Relaxed structures: Fm-3m KBr(100) on P4/nmm BaHI(001)

5 cells of KBr(100) on 5 of BaHI(001), with [03-1] along [120]; the film is strained by +1.9% and +1.9% in the plane and −0.1% along its normal. The learned potential PET-MAD placed the film on the substrate, for up to three pairs of terminations. DFT then relaxed up to 6 Å on each side of the interface, with the rest of the substrate held and the rest of the film rigid, and the same atoms of each slab alone.

The interface (30 Ba, 30 Br, 30 H, 30 I and 30 K atoms), relaxed in r2SCAN+rVV10:
150
Lattice="4.7147 9.4294 0 -9.4294 4.7147 0 0 0 53.76" pbc="T T F"
I -7.072 4.715 6.608
I -2.358 4.715 6.608
I 2.357 4.715 6.608
I -2.358 9.429 6.608
I 2.357 9.429 6.608
Ba -4.715 2.358 8.019
Ba 0 2.358 8.019
Ba -4.715 7.073 8.019
Ba 0 7.073 8.019
Ba -4.715 11.787 8.019
H 0 -0.001 9.318
H -2.364 2.355 9.319
H -4.715 4.714 9.318
H 0 4.714 9.318
H -7.078 7.069 9.319
H -2.363 7.069 9.319
H 2.351 7.069 9.319
H -4.715 9.429 9.318
H 0 9.429 9.318
H -2.364 11.784 9.319
Ba -7.077 4.716 10.643
Ba -2.362 4.716 10.643
Ba 2.353 4.716 10.643
Ba -2.362 9.431 10.643
Ba 2.353 9.431 10.643
I -4.715 2.357 11.912
I 0 2.357 11.912
I -4.715 7.072 11.912
I 0 7.072 11.912
I -4.715 11.787 11.912
I -7.072 4.715 14.354
I -2.357 4.715 14.354
I 2.357 4.715 14.354
I -2.357 9.429 14.354
I 2.357 9.429 14.354
Ba -4.715 2.357 15.651
Ba 0 2.357 15.651
Ba -4.715 7.072 15.651
Ba 0 7.072 15.651
Ba -4.715 11.787 15.651
H 0 0 16.983
H -2.357 2.357 16.983
H -4.715 4.715 16.983
H 0 4.715 16.983
H -7.072 7.072 16.983
H -2.357 7.072 16.983
H 2.357 7.072 16.983
H -4.715 9.429 16.983
H 0 9.429 16.983
H -2.357 11.787 16.983
Ba -7.072 4.715 18.315
Ba -2.357 4.715 18.315
Ba 2.357 4.715 18.315
Ba -2.357 9.429 18.315
Ba 2.357 9.429 18.315
I -4.715 2.357 19.612
I 0 2.357 19.612
I -4.715 7.072 19.612
I 0 7.072 19.612
I -4.715 11.787 19.612
I -7.072 4.715 22.054
I -2.357 4.715 22.054
I 2.357 4.715 22.054
I -2.357 9.429 22.054
I 2.357 9.429 22.054
Ba -0.006 2.351 23.319
Ba -4.715 7.066 23.325
Ba -0.006 7.078 23.324
Ba -4.707 11.791 23.328
Ba -4.719 2.359 23.361
H 0 0.003 24.646
H -2.342 2.35 24.638
H -4.716 4.729 24.638
H -0.002 4.716 24.633
H -7.087 7.061 24.64
H 2.356 7.065 24.635
H -4.711 9.412 24.639
H 0.002 9.411 24.643
H -2.373 11.781 24.646
H -2.358 7.065 24.651
Ba -2.346 4.719 25.948
Ba 2.355 4.71 25.889
Ba -7.075 4.724 25.967
Ba -2.364 9.42 25.964
Ba 2.36 9.422 25.952
I -4.707 2.357 27.195
I -0.016 2.373 27.3
I -4.735 7.046 27.301
I 0.021 7.082 27.3
I -4.69 11.758 27.29
Br -7.427 5.997 30.741
K -1.309 1.807 30.825
Br -0.898 5.066 30.77
K -4.165 5.576 30.837
Br 2.863 7.968 30.781
K -0.388 8.395 30.839
Br -3.645 8.915 30.759
K -3.231 12.168 30.839
K -6.978 9.34 30.87
Br 0.09 11.696 30.987
K -7.459 6.024 34.048
Br -1.316 1.795 34.078
K -0.881 5.084 34.054
Br -4.168 5.584 34.093
K 2.898 7.933 34.057
Br -0.394 8.377 34.093
K -3.68 8.881 34.054
Br -6.995 9.332 34.076
K 0.101 11.684 34.136
Br -3.228 12.166 34.088
K -1.341 1.789 37.345
Br -0.869 5.09 37.345
K -4.169 5.561 37.345
Br -7.47 6.032 37.345
Br 2.903 7.918 37.345
K -0.397 8.39 37.345
Br -3.698 8.861 37.345
K -6.998 9.333 37.345
Br 0.074 11.69 37.345
K -3.226 12.162 37.345
Br -1.341 1.789 40.613
K -0.869 5.09 40.613
Br -4.169 5.561 40.613
K -7.47 6.032 40.613
K 2.903 7.918 40.613
Br -0.397 8.39 40.613
K -3.698 8.861 40.613
Br -6.998 9.333 40.613
K 0.074 11.69 40.613
Br -3.226 12.162 40.613
K -1.328 1.796 43.889
Br -0.874 5.086 43.876
K -4.157 5.568 43.889
Br -7.474 6.029 43.876
Br 2.898 7.915 43.876
K -0.385 8.397 43.889
Br -3.703 8.858 43.876
K -6.986 9.34 43.889
Br 0.069 11.687 43.876
K -3.214 12.169 43.889
K -0.867 5.088 47.132
K -7.467 6.031 47.132
K 2.905 7.916 47.132
K -3.696 8.859 47.132
K 0.076 11.688 47.132
Br -1.339 1.785 47.152
Br -4.168 5.557 47.152
Br -0.396 8.386 47.152
Br -6.997 9.329 47.152
Br -3.225 12.157 47.152

The strained slab of Fm-3m KBr(100) alone (30 Br and 30 K atoms), relaxed in r2SCAN+rVV10:
60
Lattice="4.7147 9.4294 0 -9.4294 4.7147 0 0 0 30.24" pbc="T T F"
Br -0.872 5.09 6.947
Br -3.706 8.864 6.944
Br 0.071 11.69 6.944
K -1.345 1.788 6.981
K -4.171 5.557 6.984
Br -7.471 6.033 6.954
Br 2.895 7.922 6.952
K -0.4 8.394 6.981
K -7.005 9.334 6.978
K -3.23 12.162 6.977
Br -1.34 1.796 10.229
K -0.867 5.102 10.218
Br -4.168 5.566 10.23
K -7.465 6.041 10.213
K 2.906 7.932 10.214
Br -0.397 8.398 10.228
K -3.703 8.874 10.211
Br -6.998 9.342 10.227
K 0.078 11.693 10.209
Br -3.227 12.167 10.226
K -1.341 1.789 13.49
Br -0.869 5.09 13.49
K -4.169 5.561 13.49
Br -7.47 6.032 13.49
Br 2.903 7.918 13.49
K -0.397 8.39 13.49
Br -3.698 8.861 13.49
K -6.998 9.333 13.49
Br 0.074 11.69 13.49
K -3.226 12.162 13.49
Br -1.341 1.789 16.757
K -0.869 5.09 16.757
Br -4.169 5.561 16.757
K -7.47 6.032 16.757
K 2.903 7.918 16.757
Br -0.397 8.39 16.757
K -3.698 8.861 16.757
Br -6.998 9.333 16.757
K 0.074 11.69 16.757
Br -3.226 12.162 16.757
K -1.328 1.796 20.033
Br -0.874 5.086 20.021
K -4.157 5.568 20.033
Br -7.474 6.029 20.021
Br 2.898 7.915 20.021
K -0.385 8.397 20.033
Br -3.703 8.858 20.021
K -6.986 9.34 20.033
Br 0.069 11.687 20.021
K -3.214 12.169 20.033
Br -1.339 1.785 23.297
K -0.867 5.088 23.276
Br -4.168 5.557 23.297
K -7.467 6.031 23.276
K 2.905 7.916 23.276
Br -0.396 8.386 23.297
K -3.696 8.859 23.276
Br -6.997 9.329 23.297
K 0.076 11.688 23.276
Br -3.225 12.157 23.297
